Relaxed structures from a DFT study of one Rh atom on free-standing graphene with a four-atom hole (one C and its three neighbours) whose 6 rim atoms each carry one H

They can include metastable forms and reference structures, such as a clean host or a free molecule. Learned potentials proposed many of the starting structures, and made any amorphous part.

A slab (C68H6Rh, net moment 3 μB), relaxed in r2SCAN+rVV10:
75
Lattice="14.7285 0 0 -7.3642 12.7552 0 0 0 14" pbc="T T F"
H -6.275 11.085 5.598
H -5.374 12.645 5.597
C 2.505 0.081 6.537
C 8.546 10.544 6.537
H 0.407 1.691 6.592
H 6.103 11.557 6.593
C -4.905 9.875 6.801
C -3.667 10.62 6.841
C -3.641 12.064 6.801
C 2.491 1.494 6.907
C 1.302 2.198 6.925
C 7.316 9.85 6.907
C 6.111 10.528 6.926
C 4.915 0 7.102
C 9.821 8.497 7.102
C -2.452 9.918 7.108
C 4.915 1.429 7.227
C 3.701 2.151 7.224
C 8.584 7.783 7.228
C -2.455 8.502 7.249
C 7.351 8.473 7.225
C -1.227 10.629 7.249
C 1.226 3.546 7.336
C -3.681 7.793 7.255
C 4.906 9.919 7.337
C -1.226 12.045 7.256
C 7.357 0.002 7.398
C 7.354 1.421 7.432
C 6.127 2.13 7.382
C 3.682 3.554 7.406
C 9.809 5.675 7.431
C 8.583 6.383 7.383
C 11.04 6.382 7.398
C -1.229 7.791 7.403
C 6.127 7.789 7.407
C -0.001 8.503 7.439
C 0.002 9.923 7.404
C 8.566 2.135 7.529
C 6.126 3.548 7.463
C 8.574 3.553 7.519
C 2.453 4.258 7.452
C 4.905 4.259 7.486
C 7.351 4.259 7.492
C 9.797 4.268 7.529
C -2.465 5.67 7.497
C -0.006 5.653 7.546
C 4.902 5.672 7.537
C 7.354 5.674 7.464
C -1.234 6.377 7.502
C 1.223 6.375 7.53
C 6.128 6.377 7.487
C 1.225 7.795 7.51
C 2.454 8.507 7.531
C 4.903 8.5 7.453
C 2.465 9.932 7.546
C 1.224 10.634 7.503
C 1.22 12.054 7.497
C 9.8 0.014 7.625
C 9.79 1.429 7.636
C 11.021 3.561 7.636
C -0.006 4.236 7.56
C 12.251 4.26 7.624
C 2.45 5.671 7.551
C 3.677 6.38 7.569
C 3.677 7.797 7.552
C 3.693 10.641 7.561
C 10.996 2.154 7.745
C -1.252 3.533 7.762
C 3.678 12.071 7.763
C 12.199 1.46 8.031
Rh -5.791 11.846 8.027
C 12.171 0.057 8.112
C 13.4 2.185 8.111
H -0.437 1.647 8.402
H 5.719 12.309 8.403

A slab (C68H6Rh, net moment 3 μB), relaxed in r2SCAN+rVV10:
75
Lattice="14.7285 0 0 -7.3642 12.7552 0 0 0 14" pbc="T T F"
H -6.124 11.355 5.567
H 6.019 11.482 5.923
C 8.568 10.529 6.271
C 7.342 9.803 6.413
C 6.139 10.584 6.526
C -4.9 9.895 6.631
C 7.361 8.429 6.743
H 0.42 1.601 6.835
C 8.6 7.762 6.823
C -4.898 8.49 6.804
C -3.694 10.628 6.821
C 6.135 7.773 6.934
C -3.681 12.074 6.919
C 4.927 0.014 7.001
C 2.526 0.082 6.993
C 2.516 1.472 7.049
C 8.6 6.368 7
C -3.675 7.795 6.996
C -2.453 8.508 7.043
C 4.913 8.509 7.022
C -2.463 9.928 6.976
C 4.916 9.925 6.959
C -1.215 12.055 7.047
C 7.376 0.007 7.123
C 4.937 1.432 7.083
C 7.376 1.426 7.141
C 6.159 2.138 7.126
C 1.307 2.172 7.056
C 3.735 2.166 7.114
C 6.15 3.553 7.146
C 7.372 4.258 7.135
C 7.371 5.668 7.064
C 9.827 5.67 7.112
C -3.677 6.38 7.123
C 6.142 6.374 7.064
C -1.225 10.637 7.067
H -5.819 12.374 7.099
C 8.592 2.138 7.213
C 3.704 3.571 7.192
C 8.595 3.551 7.188
C 4.927 4.271 7.176
C 9.817 4.266 7.224
C 4.917 5.677 7.172
C 3.691 6.387 7.226
C -1.223 7.799 7.184
C 1.232 7.8 7.247
C 3.691 7.805 7.181
C 0.005 8.51 7.205
C 2.467 8.513 7.216
C 0.006 9.931 7.165
C 2.479 9.934 7.231
C 1.238 10.639 7.217
C 3.717 10.64 7.22
C 1.238 12.056 7.2
C 9.822 0.014 7.319
C 9.811 1.431 7.334
C 1.238 3.543 7.288
C 2.471 4.268 7.28
C -2.455 5.677 7.272
C 2.466 5.68 7.297
C -1.225 6.386 7.292
C 1.231 6.384 7.299
C 11.033 3.566 7.388
C 12.26 4.27 7.429
C 0.002 5.664 7.363
C 3.7 12.073 7.447
C 11.009 2.158 7.487
C -0.002 4.249 7.462
C -1.251 3.555 7.656
C 12.177 0.06 7.836
C 12.196 1.466 7.825
C 13.372 2.209 8.029
Rh 7.522 11.081 7.984
H 5.752 12.301 8.081
H -0.502 1.687 8.433

A slab (C68H6Rh, net moment 3 μB), relaxed in r2SCAN+rVV10:
75
Lattice="14.7285 0 0 -7.3642 12.7552 0 0 0 14" pbc="T T F"
H -5.53 12.379 5.566
H 0.434 1.806 5.907
C 2.533 0.074 6.264
C 2.55 1.5 6.397
C 1.272 2.152 6.509
C -3.651 12.057 6.625
C 3.749 2.172 6.723
C 4.932 0.003 6.791
C 4.946 1.433 6.804
C -3.683 10.647 6.819
C 1.232 3.542 6.938
C 3.705 3.562 6.912
C -4.927 9.914 6.924
H 6.194 11.598 6.851
C 6.154 2.13 6.977
C 6.146 3.544 7.04
C 2.456 4.253 7
C 4.92 4.256 7.041
C -3.678 7.787 7.038
C 9.82 8.489 7
C -2.46 9.931 6.97
C 8.562 10.535 7.007
C -1.225 10.632 7.033
C -1.219 12.047 6.982
C 7.37 0.001 7.106
C 7.372 1.417 7.091
C 7.368 4.248 7.111
C 7.367 5.66 7.128
C 9.822 5.661 7.124
C -3.678 6.371 7.108
C 8.596 6.359 7.112
C 8.597 7.771 7.078
C 7.361 8.445 7.116
C -2.455 8.504 7.058
C 7.353 9.848 7.06
C 6.142 10.545 7.069
H -6.256 11.616 7.114
C 8.583 2.127 7.202
C 8.591 3.543 7.164
C 0.013 4.223 7.2
C 9.813 4.252 7.191
C 0.005 5.649 7.212
C -2.453 5.662 7.182
C 2.455 5.662 7.161
C 4.911 5.665 7.152
C -1.225 6.37 7.2
C 1.23 6.369 7.198
C 3.683 6.371 7.209
C 6.134 6.36 7.161
C -1.228 7.791 7.152
C 1.23 7.794 7.233
C 6.129 7.768 7.187
C 0.002 8.503 7.192
C 0.003 9.922 7.173
C 11.035 3.55 7.312
C 12.267 4.249 7.298
C 3.683 7.786 7.286
C 2.456 8.504 7.289
C 4.909 8.488 7.276
C 4.92 9.918 7.292
C 1.226 10.63 7.281
C 1.225 12.05 7.259
C 9.801 0.01 7.416
C 9.797 1.424 7.369
C -1.237 3.522 7.427
C 2.464 9.929 7.356
C 11.004 2.15 7.467
C 3.687 10.64 7.461
C 3.664 12.069 7.65
C 12.197 1.468 7.81
C 13.405 2.187 7.818
C 12.14 0.08 8.022
Rh 1.537 0.715 7.976
H -0.408 1.63 8.061
H 5.652 12.359 8.434

A slab (C68H6Rh, net moment 3 μB), relaxed in r2SCAN+rVV10:
75
Lattice="14.7285 0 0 -7.3642 12.7552 0 0 0 14" pbc="T T F"
H 0.586 1.929 5.254
H -5.627 12.36 5.441
C 2.569 0.08 5.941
C 2.518 1.452 6.144
C 1.237 2.166 6.113
C -3.675 12.055 6.338
C 3.696 2.139 6.511
C 1.211 3.573 6.499
C -3.704 10.632 6.522
C 4.905 1.416 6.611
C 3.671 3.548 6.633
C 2.433 4.261 6.633
H 6.181 11.594 6.639
C -2.461 12.753 6.573
C -3.699 7.775 6.71
C -2.478 8.496 6.729
C 9.801 8.476 6.697
C -4.941 9.903 6.656
C -2.484 9.922 6.659
C -1.247 10.626 6.74
C -1.244 12.039 6.738
C 7.343 1.41 6.849
C 6.123 2.12 6.756
C 6.117 3.532 6.789
C -0.01 4.231 6.751
C 4.886 4.242 6.764
C 7.342 4.237 6.835
C -2.471 5.648 6.815
C 7.343 5.65 6.834
C 9.801 5.649 6.803
C -0.017 5.655 6.802
C 2.433 5.667 6.802
C 4.884 5.656 6.847
C 8.574 6.348 6.808
C -1.246 6.367 6.818
C 1.207 6.372 6.82
C 11.031 6.356 6.768
C -1.249 7.787 6.801
C 8.577 7.76 6.785
C 7.343 8.437 6.842
C 7.342 9.844 6.835
C 6.13 10.537 6.843
C 8.556 10.527 6.816
C 8.561 2.12 6.927
C 8.568 3.533 6.877
C 9.797 4.24 6.872
C 12.258 4.232 6.921
C 3.661 6.369 6.885
C 6.11 6.351 6.863
C 1.208 7.794 6.885
C 6.109 7.761 6.898
C -0.02 8.498 6.852
C -0.02 9.918 6.864
C -0.022 12.748 6.859
C -1.239 3.503 6.993
C 11.021 3.539 6.961
C 3.661 7.783 6.975
C 2.435 8.501 6.971
C 4.888 8.482 6.99
C 4.9 9.911 7.029
C 1.203 10.626 6.987
H -6.231 11.588 7.003
C 1.201 12.043 6.982
C 9.781 0.003 7.12
C 9.781 1.418 7.068
C 10.997 2.139 7.124
C 2.443 9.924 7.059
C 3.665 10.633 7.183
C 12.199 1.459 7.439
C 13.456 2.141 7.368
C 3.64 12.063 7.355
Rh 0.304 1.032 7.458
C 12.117 0.085 7.719
H 5.599 12.372 8.205
H 0.723 1.738 8.746

A slab (C68H6Rh, net moment 3 μB), relaxed in r2SCAN+rVV10:
75
Lattice="14.7285 0 0 -7.3642 12.7552 0 0 0 14" pbc="T T F"
H -0.726 1.739 5.254
H -5.598 12.372 5.802
C 2.611 0.085 6.289
Rh -0.304 1.033 6.542
C 2.529 1.459 6.567
C 1.272 2.142 6.635
C -3.642 12.064 6.656
C -3.668 10.633 6.83
C 4.945 0.003 6.893
C 4.946 1.418 6.944
C 3.73 2.139 6.885
C 1.238 3.504 7.013
C 3.705 3.539 7.049
C -3.664 7.783 7.039
C -4.89 8.482 7.025
C -2.438 8.501 7.042
C -4.902 9.911 6.984
C -2.445 9.924 6.955
C -1.205 10.625 7.028
H 6.229 11.588 7.019
C -1.203 12.043 7.034
C 6.165 2.119 7.086
C 6.159 3.533 7.136
C 2.469 4.232 7.088
C 4.93 4.24 7.141
C -3.663 6.368 7.127
C -1.21 7.794 7.128
C 8.618 7.761 7.119
C 7.383 1.41 7.165
C 8.61 3.531 7.224
C 7.384 4.237 7.179
C 9.84 4.242 7.247
C 2.469 5.648 7.197
C 4.925 5.648 7.213
C 7.383 5.65 7.182
C -2.435 5.667 7.207
C 0.015 5.655 7.207
C 9.842 5.656 7.166
C 6.153 6.347 7.21
C -1.209 6.372 7.19
C 1.244 6.367 7.193
C 3.695 6.356 7.247
C 8.616 6.351 7.153
C 1.247 7.787 7.214
C 6.15 7.76 7.235
C 7.383 8.437 7.177
C 0.018 8.498 7.163
C 7.384 9.844 7.183
C 0.018 9.918 7.153
C 6.171 10.526 7.203
C 8.596 10.537 7.17
C 0.019 12.748 7.157
C 8.603 2.12 7.257
C 0.008 4.231 7.255
C 3.697 7.775 7.308
C 2.475 8.495 7.288
C 4.926 8.476 7.322
C 1.245 10.626 7.278
C 1.242 12.039 7.279
C 9.821 1.416 7.402
C 11.056 3.547 7.375
C -2.434 4.26 7.374
C 2.482 9.922 7.359
C 4.939 9.903 7.364
H -6.183 11.595 7.37
C 2.459 12.753 7.443
C 11.03 2.139 7.498
C -1.212 3.571 7.506
C 3.702 10.632 7.497
C 3.673 12.055 7.679
C 12.21 1.452 7.864
C -1.238 2.165 7.891
C 12.157 0.081 8.073
H 5.625 12.362 8.572
H -0.584 1.925 8.746

A slab (C68H6Rh, net moment 3 μB), relaxed in r2SCAN+rVV10:
75
Lattice="14.7285 0 0 -7.3642 12.7552 0 0 0 14" pbc="T T F"
H -6.14 11.517 5.252
H 6.147 11.58 5.518
C 8.606 10.506 5.634
C 7.373 9.852 5.819
C 6.145 10.536 5.808
C -4.903 9.911 5.985
C 7.379 8.469 6.131
C 8.611 7.785 6.217
C -4.892 8.496 6.186
C -2.445 9.931 6.247
C 4.946 9.928 6.193
C -3.672 10.636 6.169
C 4.946 0.016 6.307
C 7.389 0.013 6.311
C 7.384 1.431 6.35
C -3.668 7.802 6.337
C 6.151 7.79 6.278
C -2.435 8.51 6.324
C 4.928 8.504 6.311
C -1.206 10.638 6.293
C -1.198 12.059 6.267
C 4.949 1.43 6.388
C 6.168 2.14 6.367
C 8.599 2.144 6.448
C 6.156 3.556 6.41
C 7.379 4.263 6.415
C 7.378 5.676 6.386
C 6.153 6.377 6.38
C 8.61 6.38 6.361
C -1.211 7.805 6.446
C 3.7 7.801 6.435
C 0.018 8.511 6.428
C 2.477 8.512 6.425
C 0.02 9.931 6.361
C 2.491 9.942 6.401
C 1.252 10.644 6.386
C 3.72 10.658 6.414
C -3.655 12.061 6.358
C 1.25 12.058 6.374
C 9.833 0.016 6.524
C 3.745 2.152 6.533
C 8.602 3.556 6.472
C 4.931 4.268 6.47
C 4.927 5.677 6.463
C 9.831 5.687 6.473
C -3.671 6.392 6.479
C 3.696 6.382 6.509
C 1.247 7.798 6.484
C 9.814 1.437 6.579
C 3.709 3.561 6.563
C 9.827 4.272 6.57
C -2.445 5.69 6.632
C 2.47 5.67 6.617
C -1.214 6.386 6.605
C 1.24 6.379 6.605
C 2.578 0.04 6.691
C 2.549 1.439 6.724
C 2.472 4.249 6.695
C 0.006 5.666 6.709
C 3.696 12.072 6.657
C 10.994 2.165 6.821
C 11.027 3.579 6.775
Rh -0.147 0.888 6.934
C 1.319 2.116 6.89
C 1.251 3.518 6.878
C -0.01 4.249 6.929
C -2.456 4.289 6.852
H -5.68 12.261 7
C 12.17 0.075 7.134
C -1.254 3.602 7.113
C 12.138 1.461 7.227
H 5.658 12.274 7.552
C 13.334 2.217 7.66
H 0.369 0.612 8.337
H -1.254 2.229 8.748

A slab (C68H6Rh, net moment 3 μB), relaxed in r2SCAN+rVV10:
75
Lattice="14.7285 0 0 -7.3642 12.7552 0 0 0 14" pbc="T T F"
H 5.982 11.279 5.256
H -6.16 11.431 5.405
C 8.576 10.481 5.92
C 7.363 9.844 6.142
C 6.105 10.598 6.115
C -4.914 9.907 6.317
C 7.359 8.484 6.521
C 4.875 9.92 6.507
C -3.696 10.647 6.494
H 0.412 1.613 6.576
C 6.127 7.802 6.649
C 8.59 7.798 6.619
C -4.911 8.509 6.568
C 4.89 8.518 6.646
C -2.472 9.946 6.642
C -3.684 12.083 6.618
C 4.923 0.03 6.676
C -3.684 7.813 6.734
C -2.462 8.522 6.73
C -1.233 10.653 6.718
C -1.219 12.071 6.701
C 7.375 0.024 6.772
C 2.523 0.086 6.758
C 4.932 1.448 6.769
C 7.373 1.443 6.812
C 2.508 1.478 6.785
C 1.303 2.182 6.791
C 3.728 2.178 6.816
C 6.153 2.156 6.81
C 6.143 3.571 6.845
C 7.364 5.692 6.809
C 6.134 6.403 6.782
C 8.59 6.392 6.772
C 3.673 7.815 6.812
C -0.006 8.524 6.847
C 2.449 8.524 6.825
C -0.005 9.944 6.797
C 2.458 9.942 6.809
C 3.695 10.648 6.759
C 1.227 10.651 6.822
C 1.237 12.071 6.822
C 9.828 0.023 6.932
C 8.59 2.151 6.889
C 3.697 3.585 6.885
C 8.588 3.569 6.897
C 4.919 4.288 6.868
C 7.366 4.278 6.854
C 9.809 4.281 6.944
C 4.908 5.698 6.859
C 9.814 5.691 6.862
C -3.687 6.4 6.862
C 3.679 6.401 6.892
C -1.236 7.814 6.856
C 1.217 7.812 6.883
H -5.794 12.365 6.925
C 9.81 1.441 6.976
C 1.23 3.557 6.997
C 2.462 4.281 6.973
C -2.465 5.694 6.98
C -0.009 5.678 7.046
C 2.453 5.693 6.97
C -1.237 6.401 6.979
C 1.219 6.396 6.963
C 3.711 12.077 7.001
C 11.011 2.162 7.134
C 11.027 3.575 7.077
C 12.252 4.282 7.119
C -0.011 4.264 7.16
C -1.26 3.57 7.34
C 12.24 0.031 7.37
C 12.204 1.46 7.438
Rh 6.625 11.975 7.457
C 13.357 2.217 7.701
H -0.534 1.718 8.172
H 6.225 11.256 8.744

A slab (C68H6Rh, net moment 3 μB), relaxed in r2SCAN+rVV10:
75
Lattice="14.7285 0 0 -7.3642 12.7552 0 0 0 14" pbc="T T F"
H 6.646 12.724 5.409
H -6.197 11.436 5.699
C 8.565 10.456 6.159
C 7.351 9.802 6.382
C -4.934 9.875 6.509
C 7.346 8.425 6.636
C 6.149 10.545 6.586
H 0.399 1.588 6.72
C 8.578 7.747 6.711
C 9.8 8.466 6.704
C -3.712 10.613 6.697
C 8.571 6.345 6.849
C 6.109 7.757 6.774
C 4.89 8.483 6.798
C -2.486 9.911 6.807
C 4.905 9.912 6.779
C 4.906 1.409 6.946
C 7.342 5.648 6.887
C 4.888 5.656 6.949
C 6.112 6.355 6.871
C -3.701 7.774 6.853
C 3.666 7.784 6.918
C -2.477 8.486 6.864
C -1.25 10.617 6.888
C -3.705 12.041 6.851
C -1.244 12.035 6.882
C -2.465 12.746 6.872
C 2.502 0.038 7.045
C 2.483 1.432 7.011
C 7.342 1.405 6.977
C 1.286 2.144 6.988
C 3.702 2.137 6.991
C 6.125 2.117 6.959
C 8.559 2.116 7.043
C 3.673 3.544 7.018
C 6.116 3.531 6.959
C 8.562 3.534 7.016
C 4.895 4.246 6.973
C 7.34 4.238 6.951
C 9.794 5.654 6.956
C 3.664 6.367 6.983
C 11.023 6.364 6.964
C -1.25 7.782 6.978
C 1.209 7.784 7.005
C -0.018 8.493 6.979
C 2.44 8.497 6.957
C -0.018 9.91 6.952
C 2.45 9.918 6.976
C 1.214 10.62 6.995
C 3.687 10.633 6.979
C 1.209 12.039 7.025
Rh 6.59 12.309 6.998
C -0.018 12.745 6.957
C 2.442 4.249 7.104
C 9.781 4.25 7.06
C -2.482 5.663 7.089
C 2.437 5.661 7.076
C -1.253 6.367 7.092
C 1.206 6.365 7.075
C 2.426 12.749 7.144
C 9.771 1.413 7.154
C 1.212 3.526 7.15
C 10.997 3.555 7.217
C 12.23 4.254 7.243
C -0.025 5.647 7.161
C 3.67 12.048 7.18
C 10.966 2.151 7.302
C -0.031 4.235 7.289
H -5.78 12.303 7.336
C 12.201 0.055 7.388
C -1.284 3.547 7.468
C 12.156 1.468 7.585
C 13.324 2.195 7.83
H -0.585 1.68 8.315
H 6.967 12.151 8.59

A slab (C68H6Rh, net moment 3 μB), relaxed in r2SCAN+rVV10:
75
Lattice="14.7285 0 0 -7.3642 12.7552 0 0 0 14" pbc="T T F"
H 5.192 11.963 4.98
Rh 6.231 12.299 6.04
C 6.137 10.517 6.715
H -6.106 11.593 6.794
C 7.381 9.855 6.982
C 8.605 10.537 7.046
C 4.922 9.896 7.081
C 6.141 7.768 7.311
C 4.916 8.483 7.283
C 7.369 8.463 7.256
C 3.68 10.617 7.253
C 6.145 6.362 7.438
C 3.69 7.784 7.437
C 8.599 7.781 7.416
C -4.926 9.923 7.433
C 2.454 9.907 7.383
C 3.668 12.017 7.373
C 2.457 12.734 7.433
C 7.374 1.408 7.534
C 9.818 1.409 7.496
C 12.259 1.443 7.537
H -0.372 1.578 7.489
C 8.603 2.115 7.509
C 11.033 2.133 7.54
C 8.606 3.537 7.521
C 7.38 4.244 7.519
C 4.923 5.662 7.534
C 7.376 5.657 7.475
C 8.601 6.365 7.488
C 2.456 8.489 7.459
C 9.818 8.495 7.499
C 1.227 10.617 7.471
C 1.226 12.032 7.454
C 0.002 12.747 7.526
C 4.934 12.735 7.499
C 6.159 2.122 7.614
C 13.442 2.143 7.589
C 6.155 3.539 7.582
C 11.053 3.545 7.588
C 4.934 4.252 7.634
C 9.825 4.25 7.555
C 9.825 5.665 7.568
C -3.679 6.376 7.636
C 3.694 6.371 7.552
C -3.685 7.792 7.615
C 1.232 7.785 7.598
C -2.458 8.502 7.635
C 0.001 8.497 7.615
C -0.005 9.912 7.572
C -1.231 10.625 7.633
C -1.226 12.044 7.619
C -2.447 4.251 7.69
C -2.45 5.669 7.705
C 2.47 5.666 7.7
C -1.222 6.369 7.721
C 1.239 6.371 7.721
C -1.229 7.79 7.66
C -2.473 9.929 7.655
C -3.702 10.643 7.685
C 4.927 0.003 7.763
C 4.941 1.42 7.765
C -1.218 3.537 7.756
C 3.718 3.554 7.817
C 0.012 5.651 7.806
C 3.744 2.149 7.935
C 0.019 4.239 7.935
C 2.488 4.259 7.869
C -3.677 12.063 7.931
C 1.278 3.549 8.135
C 2.566 1.462 8.324
H 5.528 12.328 8.336
C 2.58 0.053 8.361
C 1.398 2.215 8.551
H -5.678 12.296 8.692
H 0.566 1.714 9.02

A slab (C68H6Rh, net moment 3 μB), relaxed in r2SCAN+rVV10:
75
Lattice="14.7285 0 0 -7.3642 12.7552 0 0 0 14" pbc="T T F"
H -6.169 11.414 4.989
H 6.122 11.531 5.333
C 8.58 10.441 5.452
H 0.544 1.798 5.662
C 7.344 9.805 5.681
C 6.118 10.499 5.656
C -4.931 9.875 5.861
C 7.351 8.438 6.055
C 9.808 8.47 6.114
C 4.92 9.909 6.083
C -3.705 10.618 6.062
C 6.122 7.765 6.223
C 8.582 7.757 6.161
C 4.903 8.487 6.237
C -2.478 9.918 6.189
C -3.693 12.04 6.241
C 8.579 6.353 6.333
C -3.693 7.781 6.279
C -2.468 8.495 6.266
C -0.005 9.923 6.342
C -1.239 10.627 6.278
C 3.702 10.639 6.333
C -1.231 12.041 6.291
C -2.461 12.747 6.303
C 2.498 0.041 6.409
C 4.906 1.409 6.397
C 7.356 1.412 6.415
C 3.693 2.132 6.445
C 6.131 2.119 6.422
C 6.123 3.532 6.447
C 7.349 4.24 6.446
C 4.895 5.663 6.44
C 7.35 5.653 6.383
C 9.805 5.658 6.431
C 6.121 6.358 6.36
C 11.034 6.368 6.419
C -1.24 7.794 6.39
C 1.221 7.803 6.424
C 3.678 7.793 6.377
C -0.007 8.505 6.382
C 2.452 8.508 6.37
C 2.47 9.931 6.357
C 1.226 10.632 6.374
C 1.224 12.048 6.39
C -0.005 12.751 6.359
C 9.81 0.004 6.507
C 2.483 1.415 6.457
C 1.196 2.112 6.496
C 8.575 2.122 6.491
C 3.673 3.546 6.482
C 8.575 3.537 6.493
C 4.893 4.245 6.462
C 2.434 4.258 6.55
C 9.8 4.25 6.529
C -2.469 5.666 6.538
C 2.442 5.676 6.529
C -1.241 6.382 6.523
C 1.216 6.382 6.516
C 3.673 6.378 6.458
H -5.811 12.286 6.511
C 9.801 1.417 6.576
C 1.208 3.569 6.615
C -0.013 5.675 6.601
C 3.689 12.058 6.583
C 11.007 2.141 6.733
C 11.02 3.551 6.665
C -0.011 4.259 6.732
C 12.251 4.255 6.694
C -1.257 3.544 6.906
C 12.184 0.036 6.971
C 12.205 1.438 7.021
H 5.724 12.25 7.23
C 13.401 2.185 7.281
Rh 0.17 1.218 7.961
H 0.404 2.296 9.011

A slab (C68H6Rh, net moment 3 μB), relaxed in r2SCAN+rVV10:
75
Lattice="14.7285 0 0 -7.3642 12.7552 0 0 0 14" pbc="T T F"
H 0.678 2.051 5.406
H -5.554 12.389 5.678
C 1.291 2.234 6.295
C 2.526 0.089 6.353
C 2.525 1.488 6.489
C 1.241 3.578 6.844
C -3.695 12.053 6.777
C 3.709 2.145 6.922
C -3.706 10.63 6.927
H 6.192 11.56 6.87
C 4.908 1.411 7.043
C 2.458 4.26 7.046
C -4.937 9.882 7.011
C -2.472 12.743 7
C 3.693 3.546 7.052
C 0.014 4.227 7.111
C 11.052 6.337 7.149
C -3.684 7.757 7.1
C -2.467 8.486 7.124
C 9.814 8.456 7.08
C 7.344 9.814 7.133
C -2.481 9.916 7.069
C 6.135 10.512 7.123
C 8.552 10.499 7.088
C 6.134 2.105 7.191
C 6.136 3.517 7.23
C 4.909 4.232 7.209
C -2.446 5.629 7.176
C 0.002 5.649 7.195
C 9.825 5.626 7.196
C 2.451 5.66 7.238
C 8.596 6.325 7.215
C -1.229 6.356 7.201
C 1.225 6.366 7.237
C 8.593 7.737 7.172
C -1.237 7.778 7.197
C 7.356 8.412 7.212
C -1.244 10.617 7.157
H -6.255 11.573 7.194
C -1.246 12.031 7.157
C 7.359 1.395 7.268
C 8.585 2.099 7.329
C -1.203 3.486 7.325
C 8.593 3.512 7.286
C 11.054 3.511 7.319
C 7.365 4.217 7.266
C 9.825 4.215 7.26
C 12.29 4.207 7.258
C 4.904 5.642 7.296
C 7.365 5.629 7.263
C 6.131 6.332 7.299
C 3.679 6.357 7.329
C 6.125 7.74 7.302
C 1.222 7.786 7.3
C -0.009 8.49 7.26
C -0.012 9.908 7.275
C -0.014 12.735 7.271
C 9.812 1.397 7.442
C 3.677 7.771 7.397
C 2.449 8.49 7.381
C 4.905 8.465 7.385
C 4.914 9.894 7.374
C 1.214 10.613 7.389
C 1.212 12.03 7.382
C 11.041 2.109 7.471
C 2.456 9.912 7.451
C 3.682 10.618 7.544
C 2.437 12.74 7.503
Rh 0.622 0.908 7.591
C -1.206 2.111 7.725
C 3.665 12.045 7.714
C 12.253 1.424 7.775
C 12.163 0.055 8.045
H 5.665 12.325 8.471
H -0.432 1.88 8.594

A slab (C68H6Rh, net moment 3 μB), relaxed in r2SCAN+rVV10:
75
Lattice="14.7285 0 0 -7.3642 12.7552 0 0 0 14" pbc="T T F"
H -0.13 0.252 5.604
H -5.624 12.382 5.745
Rh -0.478 1.746 5.81
C 2.595 0.092 6.206
C 2.508 1.47 6.444
C 1.279 2.209 6.402
C -3.657 12.079 6.582
C 4.931 0.016 6.817
C 3.711 2.152 6.794
C -3.681 10.646 6.757
C 4.928 1.431 6.868
C 1.263 3.545 6.864
C -3.672 7.792 6.946
C -4.899 8.493 6.947
C -4.914 9.923 6.909
C -2.458 9.935 6.877
H 6.218 11.602 6.874
C 6.152 2.131 7.012
C 3.705 3.554 6.963
C 2.48 4.261 6.997
C -3.67 6.373 7.012
C -1.219 7.803 7.026
C 8.609 7.773 7.044
C -2.448 8.511 6.952
C -1.219 10.637 6.954
C -1.217 12.055 6.961
C 7.369 0.004 7.084
C 7.37 1.421 7.089
C 6.153 3.544 7.063
C 8.603 3.541 7.127
C 0.014 4.243 7.077
C 7.378 4.248 7.099
C 9.835 4.248 7.127
C 4.926 4.253 7.07
C -2.441 5.666 7.063
C 0.012 5.669 7.068
C 2.47 5.672 7.115
C 4.921 5.663 7.148
C 7.377 5.661 7.106
C 9.836 5.662 7.058
C -1.216 6.379 7.06
C 1.241 6.382 7.092
C 6.148 6.361 7.145
C 8.609 6.362 7.069
C 1.239 7.801 7.129
C 0.008 8.508 7.075
C 7.375 8.452 7.106
C 0.005 9.929 7.079
C 7.372 9.861 7.095
C 6.159 10.551 7.096
C 8.583 10.554 7.082
C 8.593 2.129 7.167
C 11.053 3.547 7.219
C -2.439 4.254 7.189
C 3.694 6.375 7.181
C 3.692 7.793 7.243
C 6.143 7.774 7.169
C 2.467 8.509 7.218
C 1.231 10.636 7.21
C 1.227 12.05 7.208
C 9.813 1.423 7.3
C -1.209 3.551 7.294
C 4.92 8.493 7.255
C 2.471 9.933 7.292
C 4.931 9.92 7.282
H -6.203 11.613 7.262
C 9.808 0.008 7.361
C 11.033 2.138 7.357
C 3.691 10.641 7.423
C 3.659 12.067 7.602
C 12.22 1.442 7.689
C -1.215 2.127 7.655
C 12.146 0.085 7.958
H -0.475 1.806 8.39
H 5.646 12.37 8.396

A slab (C68H6Rh, net moment 3 μB), relaxed in r2SCAN+rVV10:
75
Lattice="14.7285 0 0 -7.3642 12.7552 0 0 0 14" pbc="T T F"
H -6.163 11.385 5.524
H -0.038 0.367 5.659
Rh -0.366 1.856 5.904
H 6.141 11.516 5.899
C 8.593 10.431 6.026
C 7.36 9.802 6.289
C 6.133 10.493 6.25
C -4.913 9.883 6.451
C -3.695 10.636 6.643
C 1.287 2.225 6.749
C 7.374 8.449 6.709
C -4.899 8.483 6.74
C 4.94 9.915 6.705
C 8.607 7.769 6.817
C -2.467 9.938 6.794
C -3.693 12.073 6.779
C 4.916 0.019 6.877
C 2.501 0.075 6.859
C 2.483 1.464 6.884
C -3.673 7.797 6.907
C 6.15 7.781 6.902
C -2.449 8.516 6.881
C 4.928 8.501 6.898
C 0.006 9.94 6.95
C -1.226 10.645 6.88
C 3.715 10.646 6.944
C -1.221 12.063 6.895
H -5.822 12.356 6.942
C 7.371 0.012 6.985
C 4.922 1.432 6.996
C 3.71 2.164 7.011
C 8.609 6.37 7.014
C -1.22 7.816 6.996
C 1.242 7.816 7.041
C 3.701 7.812 7.039
C 0.009 8.521 6.988
C 2.474 8.521 7.002
C 2.484 9.943 6.972
C 1.24 10.647 6.986
C 1.236 12.06 7.011
C 9.826 0.01 7.129
C 7.373 1.428 7.065
C 6.151 2.137 7.074
C 1.267 3.579 7.114
C 3.71 3.572 7.113
C 6.155 3.552 7.127
C 4.933 4.27 7.141
C 7.38 4.256 7.139
C 4.929 5.682 7.138
C 7.38 5.67 7.083
C 9.835 5.673 7.099
C -3.671 6.386 7.059
C -1.217 6.397 7.114
C 1.243 6.401 7.126
C 3.703 6.399 7.137
C 6.155 6.376 7.062
C 9.822 1.424 7.207
C 8.597 2.135 7.15
C 8.604 3.547 7.171
C 0.01 4.272 7.244
C 2.489 4.287 7.178
C 9.834 4.259 7.198
C -2.443 5.683 7.151
C 0.011 5.694 7.166
C 2.477 5.699 7.181
C 3.697 12.059 7.186
C 11.036 2.14 7.337
C 11.05 3.558 7.299
C -2.444 4.271 7.296
C -1.217 3.571 7.422
C 12.211 0.032 7.532
C 12.231 1.418 7.554
C -1.227 2.128 7.697
H 5.766 12.265 7.75
H -0.551 1.77 8.476
